Relaxed structures from a DFT study of an adlayer of CH3O on Si-terminated MnP-type RhSi(011) (axes b < a < c)

They can include metastable forms and reference structures, such as a clean host or a free molecule. Learned potentials proposed many of the starting structures, and made any amorphous part.

A slab (C16H48O16Rh48Si48), relaxed in rev-vdW-DF2 with the first 48 atoms held:
176
Lattice="13.2151 0 0 -5.5688 11.9845 0 0 0 25" pbc="T T F"
Si 12.645 1.027 6
Si 5.431 1.414 6
Si 7.949 4.023 6
Si 0.735 4.41 6
Si 3.253 7.019 6
Si 9.255 7.406 6
Si -1.443 10.016 6
Si 4.559 10.403 6
Rh 10.353 0.718 6.726
Rh 1.421 2.201 6.726
Rh 5.657 3.714 6.726
Rh 9.94 5.197 6.726
Rh 0.961 6.71 6.726
Rh 5.244 8.194 6.726
Rh -3.735 9.707 6.726
Rh 0.548 11.19 6.726
Rh 3.475 0.243 6.992
Rh 7.711 1.756 6.992
Rh -1.221 3.239 6.992
Rh 3.015 4.752 6.992
Rh 7.298 6.235 6.992
Rh -1.681 7.748 6.992
Rh 2.602 9.231 6.992
Rh 6.838 10.744 6.992
Si 3.701 2.543 7.718
Si 9.702 2.93 7.718
Si -0.995 5.539 7.718
Si 5.006 5.926 7.718
Si 7.524 8.535 7.718
Si 0.31 8.922 7.718
Si 2.828 11.531 7.718
Si -4.386 11.918 7.718
Si 0.161 2.173 8.795
Si 6.162 2.559 8.795
Si 8.68 5.169 8.795
Si 1.466 5.556 8.795
Si 3.984 8.165 8.795
Si -3.23 8.552 8.795
Si -0.712 11.161 8.795
Si 5.289 11.548 8.795
Rh 6.848 0.35 9.521
Rh 11.084 1.863 9.521
Rh 2.152 3.346 9.521
Rh 6.388 4.859 9.521
Rh -2.544 6.343 9.521
Rh 1.692 7.856 9.521
Rh 5.975 9.339 9.521
Rh -3.004 10.852 9.521
Rh 8.414 2.912 9.715
Rh 3.718 5.908 9.715
Rh -0.978 8.904 9.715
Rh 7.541 11.9 9.715
Rh 4.244 1.407 9.801
Rh -0.452 4.403 9.801
Rh 8.067 7.399 9.801
Rh 3.371 10.395 9.802
Si 1.937 1.074 10.425
Si 10.456 4.07 10.425
Si 5.76 7.066 10.425
Si 1.064 10.062 10.425
Si 9.127 0.749 10.507
Si 4.431 3.745 10.506
Si -0.265 6.741 10.507
Si 8.255 9.737 10.507
Si 11.61 0.695 11.642
Si 6.914 3.691 11.642
Si 2.218 6.687 11.643
Si -2.478 9.683 11.642
Si 5.565 0.352 11.654
Si 0.869 3.348 11.654
Si 9.388 6.344 11.654
Si 4.692 9.341 11.655
Rh 3.21 0.07 12.183
Rh 11.73 3.066 12.184
Rh 7.034 6.062 12.183
Rh 2.338 9.058 12.184
Rh 0.664 1.148 12.319
Rh 7.742 1.47 12.257
Rh 9.183 4.144 12.319
Rh 3.046 4.466 12.256
Rh 4.487 7.14 12.319
Rh -1.651 7.462 12.257
Rh -0.209 10.136 12.319
Rh 6.869 10.458 12.257
Rh 4.976 2.468 12.395
Rh 0.28 5.464 12.395
Rh 8.799 8.46 12.395
Rh 4.103 11.456 12.394
Si 2.59 2.273 13.256
Si -2.106 5.268 13.256
Si 6.414 8.264 13.256
Si 1.717 11.26 13.257
Si 9.241 1.534 14.132
O 10.751 2.406 14.094
Si 4.545 4.531 14.13
O 6.056 5.402 14.093
Si -0.151 7.525 14.131
O 1.359 8.398 14.094
Si -4.845 10.523 14.13
O -3.335 11.395 14.092
O 9.953 0.053 14.585
O 5.257 3.05 14.586
O 0.56 6.045 14.588
O -4.131 9.043 14.585
H 12.226 1.145 14.871
O 2.512 2.463 14.927
H 7.53 4.139 14.869
O -2.185 5.458 14.927
H 2.837 7.141 14.872
O 6.337 8.454 14.927
H -1.858 10.134 14.867
O 1.639 11.451 14.927
H -1.593 11.904 15.049
C 11.748 2.109 15.089
H -0.723 2.915 15.055
C 7.054 5.104 15.088
H 7.799 5.909 15.051
C 2.355 8.102 15.092
H 3.095 8.911 15.061
C -2.336 11.099 15.086
H 6.098 1.425 15.457
O 8.523 2.171 15.498
H 1.401 4.418 15.456
O 3.825 5.171 15.494
H -3.294 7.414 15.454
O -0.871 8.165 15.496
H 5.226 10.409 15.45
O 7.651 11.161 15.496
H 1.067 1.091 15.569
H 9.585 4.085 15.57
H 4.892 7.082 15.572
H 0.193 10.078 15.57
C 5.409 2.232 15.732
C 0.713 5.225 15.733
C 9.233 8.221 15.729
C 4.541 11.217 15.73
C 1.763 1.842 15.956
C 10.281 4.837 15.956
C 5.588 7.834 15.957
H 8.262 7.817 16.049
C 0.889 10.829 15.957
H 4.439 1.827 16.055
H 11.293 2.074 16.093
H -0.257 4.82 16.054
H 6.599 5.071 16.092
H 1.897 8.063 16.094
H 3.571 10.814 16.056
H -2.789 11.064 16.091
H 1.198 2.61 16.511
H 9.714 5.606 16.51
H 5.022 8.603 16.511
H 0.322 11.598 16.511
H 5.854 2.809 16.559
H 1.157 5.801 16.56
H -3.538 8.797 16.558
H 4.991 11.793 16.554
H 2.451 1.354 16.67
H 10.968 4.35 16.672
H 6.276 7.348 16.673
H 1.576 10.342 16.671
C 8.559 1.824 16.867
C 3.862 4.832 16.864
C -0.835 7.822 16.866
C 7.691 10.82 16.866
H 8.071 0.852 17.047
H 3.374 3.861 17.049
H -1.323 6.851 17.048
H 7.205 9.848 17.052
H 9.587 1.779 17.266
H 4.89 4.789 17.263
H 0.193 7.778 17.265
H -4.495 10.778 17.262
H 8.013 2.598 17.432
H 3.316 5.609 17.426
H -1.381 8.598 17.429
H 7.146 11.596 17.43

A slab (C16H48O16Rh48Si48), relaxed in rev-vdW-DF2 with the first 48 atoms held:
176
Lattice="13.2151 0 0 -5.5688 11.9845 0 0 0 25" pbc="T T F"
Si 12.645 1.027 6
Si 5.431 1.414 6
Si 7.949 4.023 6
Si 0.735 4.41 6
Si 3.253 7.019 6
Si 9.255 7.406 6
Si -1.443 10.016 6
Si 4.559 10.403 6
Rh 10.353 0.718 6.726
Rh 1.421 2.201 6.726
Rh 5.657 3.714 6.726
Rh 9.94 5.197 6.726
Rh 0.961 6.71 6.726
Rh 5.244 8.194 6.726
Rh -3.735 9.707 6.726
Rh 0.548 11.19 6.726
Rh 3.475 0.243 6.992
Rh 7.711 1.756 6.992
Rh -1.221 3.239 6.992
Rh 3.015 4.752 6.992
Rh 7.298 6.235 6.992
Rh -1.681 7.748 6.992
Rh 2.602 9.231 6.992
Rh 6.838 10.744 6.992
Si 3.701 2.543 7.718
Si 9.702 2.93 7.718
Si -0.995 5.539 7.718
Si 5.006 5.926 7.718
Si 7.524 8.535 7.718
Si 0.31 8.922 7.718
Si 2.828 11.531 7.718
Si -4.386 11.918 7.718
Si 0.161 2.173 8.795
Si 6.162 2.559 8.795
Si 8.68 5.169 8.795
Si 1.466 5.556 8.795
Si 3.984 8.165 8.795
Si -3.23 8.552 8.795
Si -0.712 11.161 8.795
Si 5.289 11.548 8.795
Rh 6.848 0.35 9.521
Rh 11.084 1.863 9.521
Rh 2.152 3.346 9.521
Rh 6.388 4.859 9.521
Rh -2.544 6.343 9.521
Rh 1.692 7.856 9.521
Rh 5.975 9.339 9.521
Rh -3.004 10.852 9.521
Rh 8.416 2.904 9.71
Rh 3.724 5.917 9.702
Rh -0.977 8.916 9.715
Rh 7.542 11.885 9.725
Rh 4.244 1.415 9.826
Rh -0.458 4.395 9.783
Rh 8.042 7.381 9.778
Rh 3.377 10.395 9.803
Si 1.931 1.065 10.428
Si 10.449 4.072 10.406
Si 1.072 10.069 10.43
Si 9.14 0.744 10.506
Si 4.438 3.752 10.482
Si -0.278 6.738 10.466
Si 5.759 7.056 10.488
Si 8.242 9.705 10.538
Si 5.573 0.349 11.65
Si 6.945 3.741 11.636
Si 2.258 6.722 11.613
Si -2.512 9.712 11.646
Si 11.637 0.681 11.655
Si 0.876 3.336 11.66
Si 9.373 6.364 11.677
Si 4.733 9.307 11.655
Rh 2.899 4.467 12.106
Rh 3.244 0.074 12.2
Rh 7.731 1.471 12.239
Rh 11.765 3.06 12.158
Rh -1.78 7.444 12.157
Rh 2.37 9.04 12.174
Rh 0.691 1.129 12.343
Rh 9.215 4.139 12.322
Rh 7.052 6.026 12.336
Rh -0.186 10.138 12.325
Rh 6.86 10.454 12.3
Rh 5.013 2.503 12.383
Rh 0.285 5.544 12.413
Rh 4.542 7.13 12.416
Rh 4.113 11.437 12.387
Rh 8.778 8.515 12.467
Si 2.687 2.303 13.147
Si -2.005 5.238 13.16
Si 1.765 11.25 13.211
Si 6.463 8.233 13.372
O 10.623 2.49 14.061
O -0.802 8.088 14.132
O 1.758 8.199 14.148
O -3.264 11.335 14.122
Si 9.145 1.595 14.157
Si 6.075 5.056 14.233
Si 0.529 7.004 14.182
Si -4.835 10.568 14.213
O 5.695 3.368 14.27
O 4.508 5.68 14.476
O 9.851 0.095 14.55
O 2.633 2.515 14.807
O -2.092 5.38 14.825
H 3.672 7.749 14.769
O 1.681 11.359 14.898
O 6.235 8.621 14.995
H 3.95 0.075 15.115
H 6.188 1.545 15.094
H 12.095 1.459 15.101
H 0.945 3.7 15.066
H 2.609 5.253 15.149
H 9.149 5.991 15.121
C 2.815 8.345 15.101
H -2.226 9.146 15.127
O 8.934 9.206 15.053
H 3.099 9.401 15.11
H -0.148 10.395 15.074
C 11.502 2.379 15.199
H -1.071 3.262 15.195
C -1.52 8.349 15.348
C 5.66 2.462 15.384
O 7.63 11.536 15.374
C -2.617 11.687 15.36
C 3.636 5.241 15.526
H 5.353 10.612 15.46
H 4.612 2.242 15.632
O 8.565 2.217 15.602
C 1.491 2.876 15.557
H 9.487 4.308 15.582
O 6.917 5.337 15.639
C 9.901 5.326 15.565
H -2.068 7.449 15.644
H 0.815 2.016 15.661
C 0.672 10.777 15.699
C 4.624 11.381 15.737
H 3.881 4.22 15.839
O 0.717 6.587 15.773
H 2.399 0.488 15.883
H 5.18 7.127 15.992
H -2.533 10.802 16.009
H 10.915 2.373 16.131
H 2.48 8.017 16.096
H -0.82 8.63 16.149
H 6.169 2.908 16.241
H 8.374 7.583 16.191
C 5.626 8.107 16.162
H 3.725 10.931 16.186
C 8.712 8.621 16.317
H 1.085 9.944 16.295
H -0.468 4.982 16.39
H 3.699 5.922 16.393
H 0.271 11.538 16.392
H 10.65 0.08 16.465
H 4.851 8.807 16.512
H 1.819 3.207 16.557
H 10.118 5.65 16.598
H 7.992 0.599 16.794
C 0.106 5.827 16.791
C 7.702 11.589 16.786
C 8.384 1.622 16.872
H -3.558 8.616 16.893
H 7.963 9.164 16.901
C 6.781 5.122 17.028
H 6.371 8.014 16.963
H -0.119 0.647 17.11
H 6.919 10.962 17.246
H -4.537 11.272 17.185
H 5.754 4.853 17.329
H 9.331 1.599 17.442
H 7.666 2.224 17.45
H 7.469 4.324 17.353
H -0.582 6.462 17.377
H 0.895 5.454 17.465
H 7.061 6.043 17.566

A slab (C16H48O16Rh48Si48), relaxed in rev-vdW-DF2 with the first 48 atoms held:
176
Lattice="13.2151 0 0 -5.5688 11.9845 0 0 0 25" pbc="T T F"
Si 12.645 1.027 6
Si 5.431 1.414 6
Si 7.949 4.023 6
Si 0.735 4.41 6
Si 3.253 7.019 6
Si 9.255 7.406 6
Si -1.443 10.016 6
Si 4.559 10.403 6
Rh 10.353 0.718 6.726
Rh 1.421 2.201 6.726
Rh 5.657 3.714 6.726
Rh 9.94 5.197 6.726
Rh 0.961 6.71 6.726
Rh 5.244 8.194 6.726
Rh -3.735 9.707 6.726
Rh 0.548 11.19 6.726
Rh 3.475 0.243 6.992
Rh 7.711 1.756 6.992
Rh -1.221 3.239 6.992
Rh 3.015 4.752 6.992
Rh 7.298 6.235 6.992
Rh -1.681 7.748 6.992
Rh 2.602 9.231 6.992
Rh 6.838 10.744 6.992
Si 3.701 2.543 7.718
Si 9.702 2.93 7.718
Si -0.995 5.539 7.718
Si 5.006 5.926 7.718
Si 7.524 8.535 7.718
Si 0.31 8.922 7.718
Si 2.828 11.531 7.718
Si -4.386 11.918 7.718
Si 0.161 2.173 8.795
Si 6.162 2.559 8.795
Si 8.68 5.169 8.795
Si 1.466 5.556 8.795
Si 3.984 8.165 8.795
Si -3.23 8.552 8.795
Si -0.712 11.161 8.795
Si 5.289 11.548 8.795
Rh 6.848 0.35 9.521
Rh 11.084 1.863 9.521
Rh 2.152 3.346 9.521
Rh 6.388 4.859 9.521
Rh -2.544 6.343 9.521
Rh 1.692 7.856 9.521
Rh 5.975 9.339 9.521
Rh -3.004 10.852 9.521
Rh 8.419 2.909 9.714
Rh 3.722 5.916 9.716
Rh -0.973 8.909 9.727
Rh 7.539 11.895 9.711
Rh 4.247 1.423 9.831
Rh -0.459 4.407 9.793
Rh 8.062 7.396 9.795
Rh 3.377 10.396 9.808
Si 1.929 1.085 10.419
Si 10.454 4.076 10.428
Si 1.077 10.063 10.438
Si 9.139 0.745 10.504
Si 4.425 3.757 10.501
Si -0.288 6.737 10.523
Si 5.762 7.054 10.475
Si 8.249 9.73 10.491
Si 11.634 0.691 11.639
Si 6.955 3.721 11.633
Si 2.253 6.703 11.648
Si -2.466 9.697 11.618
Si 5.577 0.38 11.655
Si 0.87 3.383 11.673
Si 9.424 6.33 11.671
Si 4.716 9.296 11.654
Rh 3.226 0.08 12.169
Rh 11.772 3.077 12.17
Rh 2.895 4.444 12.152
Rh -1.753 7.466 12.206
Rh 2.366 9.035 12.193
Rh 0.681 1.151 12.325
Rh 7.766 1.48 12.255
Rh 7.073 6.008 12.294
Rh -0.171 10.163 12.335
Rh 6.87 10.444 12.255
Rh 5.009 2.518 12.405
Rh 9.228 4.131 12.362
Rh 4.548 7.109 12.409
Rh 8.796 8.467 12.377
Rh 4.125 11.434 12.385
Rh 0.267 5.596 12.501
Si 2.631 2.29 13.243
Si 1.767 11.27 13.237
Si -2.026 5.244 13.276
Si 6.477 8.217 13.298
Si 9.281 1.604 14.146
O 10.818 2.426 14.077
Si -4.812 10.491 14.119
O -3.301 11.366 14.05
Si 6.196 5.051 14.229
O 1.757 8.217 14.178
O 5.727 3.383 14.268
Si 0.484 7.057 14.329
O 9.938 0.08 14.539
O 4.707 5.762 14.604
O -4.04 9.023 14.555
H -1.728 10.18 14.717
H 12.305 1.164 14.834
O 2.613 2.444 14.907
O -2.011 5.361 14.946
H 3.644 7.713 14.883
O -0.756 8.035 14.948
O 6.326 8.628 14.917
O 1.711 11.451 14.911
H 2.889 4.874 15.013
C -2.274 11.086 15.016
H -1.594 11.948 15.028
H 6.291 1.573 15.091
C 11.807 2.114 15.076
H -0.68 2.932 15.08
C 2.812 8.379 15.142
H 3.155 9.415 15.074
H 8.287 7.264 15.271
H -3.15 7.363 15.285
C 5.73 2.471 15.38
H 0.263 10.034 15.39
H 5.351 10.51 15.396
H 0.676 4.278 15.497
H 9.359 4.523 15.478
C 3.787 5.194 15.549
C 9.143 7.925 15.461
O 7.736 11.139 15.503
H 1.194 1.083 15.612
H 4.688 2.221 15.624
O 8.684 2.227 15.573
O 7.166 5.226 15.57
O 1.027 6.309 15.717
C 4.695 11.328 15.709
C 10.292 4.881 15.925
C 0.871 10.816 15.859
C 1.934 1.807 15.974
H -2.71 10.947 16.019
H 11.333 2.042 16.07
H 4.214 4.322 16.061
H 5.425 7.145 16.071
H 6.221 2.935 16.241
C 5.901 8.124 16.166
H 2.448 8.152 16.154
H 3.782 10.943 16.187
C 0.703 5.059 16.273
H 3.515 5.96 16.292
H 0.212 11.566 16.332
C -0.965 8.099 16.361
H 5.238 11.96 16.429
H 10.76 4.065 16.498
H 9.115 8.283 16.504
H 2.668 1.284 16.613
H 1.434 2.567 16.594
H 10.063 5.7 16.629
H 5.179 8.829 16.614
H -1.685 8.904 16.564
H -1.378 7.151 16.741
H 1.492 10.362 16.652
H 8.163 0.652 16.842
H -0.272 5.081 16.787
H 6.764 8.047 16.845
C 8.566 1.674 16.868
H -0.032 8.309 16.909
C 7.914 10.891 16.881
H 1.483 4.798 17.009
C 7.005 5.181 16.973
H -4.445 10.233 17.095
H 5.949 5.194 17.289
H 7.007 10.426 17.304
H 9.538 1.662 17.395
H 7.486 4.276 17.379
H 7.507 6.053 17.423
H -5.133 11.849 17.405
H 7.877 2.296 17.459

A slab (C16H48O16Rh48Si48), relaxed in rev-vdW-DF2 with the first 48 atoms held:
176
Lattice="13.2151 0 0 -5.5688 11.9845 0 0 0 25" pbc="T T F"
Si 12.645 1.027 6
Si 5.431 1.414 6
Si 7.949 4.023 6
Si 0.735 4.41 6
Si 3.253 7.019 6
Si 9.255 7.406 6
Si -1.443 10.016 6
Si 4.559 10.403 6
Rh 10.353 0.718 6.726
Rh 1.421 2.201 6.726
Rh 5.657 3.714 6.726
Rh 9.94 5.197 6.726
Rh 0.961 6.71 6.726
Rh 5.244 8.194 6.726
Rh -3.735 9.707 6.726
Rh 0.548 11.19 6.726
Rh 3.475 0.243 6.992
Rh 7.711 1.756 6.992
Rh -1.221 3.239 6.992
Rh 3.015 4.752 6.992
Rh 7.298 6.235 6.992
Rh -1.681 7.748 6.992
Rh 2.602 9.231 6.992
Rh 6.838 10.744 6.992
Si 3.701 2.543 7.718
Si 9.702 2.93 7.718
Si -0.995 5.539 7.718
Si 5.006 5.926 7.718
Si 7.524 8.535 7.718
Si 0.31 8.922 7.718
Si 2.828 11.531 7.718
Si -4.386 11.918 7.718
Si 0.161 2.173 8.795
Si 6.162 2.559 8.795
Si 8.68 5.169 8.795
Si 1.466 5.556 8.795
Si 3.984 8.165 8.795
Si -3.23 8.552 8.795
Si -0.712 11.161 8.795
Si 5.289 11.548 8.795
Rh 6.848 0.35 9.521
Rh 11.084 1.863 9.521
Rh 2.152 3.346 9.521
Rh 6.388 4.859 9.521
Rh -2.544 6.343 9.521
Rh 1.692 7.856 9.521
Rh 5.975 9.339 9.521
Rh -3.004 10.852 9.521
Rh 8.424 2.917 9.716
Rh 3.723 5.918 9.719
Rh -0.975 8.909 9.733
Rh 7.542 11.892 9.724
Rh 4.251 1.42 9.82
Rh -0.458 4.411 9.794
Rh 8.055 7.394 9.789
Rh 3.378 10.399 9.803
Si 1.938 1.081 10.415
Si 10.452 4.091 10.446
Si 1.082 10.057 10.427
Si 9.133 0.751 10.489
Si 4.43 3.756 10.497
Si -0.302 6.741 10.534
Si 5.769 7.056 10.477
Si 8.229 9.72 10.521
Si 5.608 0.367 11.638
Si 11.644 0.696 11.615
Si 6.981 3.739 11.623
Si 2.249 6.707 11.632
Si 4.726 9.296 11.649
Si -2.464 9.683 11.638
Si 0.89 3.404 11.678
Si 9.428 6.383 11.697
Rh 3.257 0.056 12.153
Rh 7.777 1.492 12.248
Rh -1.432 3.087 12.166
Rh 2.932 4.447 12.18
Rh -1.766 7.473 12.243
Rh 2.374 9.034 12.182
Rh 6.752 10.431 12.207
Rh 0.713 1.169 12.32
Rh 7.08 6.034 12.308
Rh -0.148 10.161 12.329
Rh 5.042 2.493 12.378
Rh 9.24 4.16 12.393
Rh 4.551 7.132 12.406
Rh 4.112 11.444 12.362
Rh 0.275 5.612 12.506
Rh 8.764 8.582 12.499
Si 2.686 2.252 13.2
Si 1.787 11.269 13.241
Si -2.014 5.246 13.323
Si 6.497 8.2 13.371
Si 9.34 1.631 14.1
O 10.905 2.417 14.072
Si 5.992 5.019 14.121
O -2.892 11.278 14.144
O 5.833 3.299 14.232
O 1.789 8.224 14.165
O 4.352 5.452 14.261
Si -4.156 10.097 14.273
Si 0.515 7.06 14.35
O 9.986 0.094 14.478
H 12.366 1.043 14.671
H -1.128 10.342 14.719
H 3.668 7.606 14.787
H 4.399 0.152 14.854
O 2.717 2.383 14.861
H 3.316 9.339 14.944
O 1.752 11.488 14.91
C 11.935 2.006 14.987
H -0.505 2.782 14.968
O -1.834 5.305 14.993
O -0.698 8.036 14.995
O 6.351 8.576 14.994
O 7.885 11.034 15.049
C -1.741 11.213 15
C 2.898 8.336 15.068
H 6.368 1.587 15.244
H 2.699 4.69 15.207
H 5.473 10.569 15.334
C 5.771 2.49 15.422
H 8.512 5.415 15.351
H -3.179 7.193 15.37
H 1.251 1.044 15.467
O 8.735 2.234 15.533
C 3.671 5.086 15.486
H 8.324 7.664 15.547
O -3.516 9.226 15.537
H 4.723 2.237 15.623
H 0.621 9.883 15.599
C 4.74 11.325 15.636
O 6.466 5.373 15.678
O 1.138 6.326 15.708
H 10.02 3.953 15.824
C 1.962 1.764 15.885
C 9.347 7.895 15.862
H 11.525 1.923 16.007
H 4.237 4.325 16.033
H 0.385 4.408 15.951
C 1.128 10.78 15.966
C 10.796 4.665 16.117
H 3.55 5.971 16.124
H 5.212 7.21 16.106
H 2.576 8.167 16.106
H 3.839 10.854 16.051
H -2.052 11.113 16.052
C 7.784 5.218 16.154
C 5.799 8.125 16.216
H 6.186 3.054 16.266
C -0.855 8.126 16.416
H 5.182 11.969 16.409
H 1.424 2.533 16.464
H 7.952 4.197 16.52
C 0.744 5.268 16.537
C 7.851 11.076 16.477
H 0.403 11.438 16.474
H 2.645 1.238 16.575
H 5.169 8.923 16.645
H -1.49 8.994 16.63
H -1.639 4.13 16.678
H 1.887 10.48 16.711
H 12.893 0.008 16.785
H 10.37 5.43 16.787
H -1.354 7.226 16.805
H 8.345 0.68 16.871
C 8.684 1.724 16.851
H 6.616 7.915 16.926
H 0.112 8.235 16.934
H 7.31 10.206 16.881
H -4.358 11.086 16.922
H 7.947 5.924 16.983
H 9.421 7.774 16.957
H 1.614 4.948 17.136
H -0.052 5.577 17.234
H 9.666 1.794 17.353
H 7.968 2.327 17.435

A slab (C17H51O17Rh48Si48), relaxed in rev-vdW-DF2 with the first 48 atoms held:
181
Lattice="13.2151 0 0 -5.5688 11.9845 0 0 0 25" pbc="T T F"
Si 12.645 1.027 6
Si 5.431 1.414 6
Si 7.949 4.023 6
Si 0.735 4.41 6
Si 3.253 7.019 6
Si 9.255 7.406 6
Si -1.443 10.016 6
Si 4.559 10.403 6
Rh 10.353 0.718 6.726
Rh 1.421 2.201 6.726
Rh 5.657 3.714 6.726
Rh 9.94 5.197 6.726
Rh 0.961 6.71 6.726
Rh 5.244 8.194 6.726
Rh -3.735 9.707 6.726
Rh 0.548 11.19 6.726
Rh 3.475 0.243 6.992
Rh 7.711 1.756 6.992
Rh -1.221 3.239 6.992
Rh 3.015 4.752 6.992
Rh 7.298 6.235 6.992
Rh -1.681 7.748 6.992
Rh 2.602 9.231 6.992
Rh 6.838 10.744 6.992
Si 3.701 2.543 7.718
Si 9.702 2.93 7.718
Si -0.995 5.539 7.718
Si 5.006 5.926 7.718
Si 7.524 8.535 7.718
Si 0.31 8.922 7.718
Si 2.828 11.531 7.718
Si -4.386 11.918 7.718
Si 0.161 2.173 8.795
Si 6.162 2.559 8.795
Si 8.68 5.169 8.795
Si 1.466 5.556 8.795
Si 3.984 8.165 8.795
Si -3.23 8.552 8.795
Si -0.712 11.161 8.795
Si 5.289 11.548 8.795
Rh 6.848 0.35 9.521
Rh 11.084 1.863 9.521
Rh 2.152 3.346 9.521
Rh 6.388 4.859 9.521
Rh -2.544 6.343 9.521
Rh 1.692 7.856 9.521
Rh 5.975 9.339 9.521
Rh -3.004 10.852 9.521
Rh 8.032 7.353 9.743
Rh -0.973 8.886 9.748
Rh 7.55 11.903 9.698
Rh 4.236 1.412 9.765
Rh 8.449 2.951 9.77
Rh 3.717 5.895 9.765
Rh 3.364 10.389 9.809
Rh -0.461 4.409 9.854
Si 8.237 9.695 10.403
Si 1.046 10.069 10.442
Si 9.133 0.75 10.47
Si 1.918 1.112 10.452
Si -0.258 6.736 10.546
Si 5.767 7.036 10.464
Si 4.381 3.74 10.56
Si 10.498 4.061 10.565
Si 5.596 0.35 11.598
Si 11.613 0.725 11.602
Si 6.911 3.712 11.591
Si 9.394 6.32 11.583
Si 2.244 6.64 11.633
Si 4.71 9.286 11.62
Si -2.417 9.684 11.641
Si 0.834 3.431 11.705
Rh 6.795 10.479 12.107
Rh -2.365 11.951 12.118
Rh 7.63 1.401 12.165
Rh -1.871 7.457 12.166
Rh 2.397 9.022 12.161
Rh 11.7 2.883 12.326
Rh 7.122 6.051 12.251
Rh 0.678 1.096 12.421
Rh 2.872 4.326 12.365
Rh 4.553 7.111 12.387
Rh 8.752 8.575 12.359
Rh -0.118 10.16 12.391
Rh 4.123 11.429 12.353
Rh 5.045 2.638 12.483
Rh 9.261 4.194 12.518
Rh 0.323 5.807 12.579
Si 6.474 8.28 13.241
Si -4.282 10.863 13.21
Si 1.861 11.232 13.226
Si 2.333 2.323 13.656
O 3.713 1.205 13.848
O 8.74 2.238 14.014
Si 10.446 1.945 14.078
Si 5.279 4.139 14.239
Si 10.561 5.149 14.226
Si 0.536 7.495 14.229
O -1.001 4.823 14.261
O 6.763 5.001 14.295
O -2.427 6.858 14.252
H 8.842 7.62 14.342
O 1.98 8.429 14.259
O -0.526 8.827 14.302
O 10.309 0.235 14.359
O 4.221 5.43 14.551
H 3.84 7.582 14.621
H -3.028 8.746 14.726
H 5.961 10.59 14.715
H 12.352 0.17 14.841
C -3.385 7.724 14.841
H 5.097 0.121 14.907
O 6.565 8.534 14.912
H 3.688 9.326 14.912
O -3.977 10.978 14.866
O 1.613 11.383 14.877
H -0.227 3.096 15.042
C 3.173 8.361 15.02
C 4.15 0.636 15.101
H 6.969 2.082 15.062
C 5.844 11.62 15.057
H 0.781 4.556 15.222
C 8.028 2.244 15.27
O 2.113 2.576 15.303
C -0.233 4.161 15.269
H 2.371 5.862 15.337
H 7.701 6.457 15.42
H -1.708 10.11 15.36
H -2.189 11.927 15.445
O 10.921 2.381 15.611
C 7.046 5.6 15.57
C -0.882 9.421 15.552
O 5.241 3.285 15.664
C 3.309 5.395 15.652
H 4.298 1.444 15.819
H 8.196 3.211 15.757
O 9.933 4.929 15.763
O 0.397 6.856 15.768
H 0.577 1.289 15.896
H 8.4 1.441 15.909
H 9.693 7.502 15.911
H 8.254 9.444 15.878
H 3.089 4.365 15.957
H 6.117 5.934 16.046
H -0.042 9.988 15.976
H 2.953 8.169 16.08
C -4.465 10.403 16.061
C 2.226 11.133 16.116
H 3.319 11.258 16.07
H 5.65 11.647 16.143
H 7.553 4.876 16.22
H 5.175 7.611 16.175
C 5.93 8.407 16.158
C 1.43 1.853 16.305
H -0.652 4.33 16.269
H -1.212 8.649 16.263
H 5.445 9.357 16.444
H 3.731 5.957 16.506
H 2.006 10.111 16.466
H 8.027 11.084 16.545
H 2.107 1.142 16.809
H -1.983 6.243 16.762
H -3.62 10.259 16.759
C 10.609 2.08 16.947
H 6.688 8.171 16.927
H 1.815 11.836 16.863
C 10.444 5.497 16.958
H 10.184 1.07 17.078
H 1.053 2.568 17.058
C 5.339 3.418 17.059
C 0.767 7.192 17.084
H 1.074 8.246 17.196
H 9.88 2.803 17.349
H 6.318 3.039 17.409
H 5.231 4.458 17.406
H 1.597 6.548 17.425
H 11.535 2.141 17.547
H 4.546 2.815 17.538
H 9.618 5.982 17.512
H 10.871 4.713 17.604
H -0.09 7.021 17.759
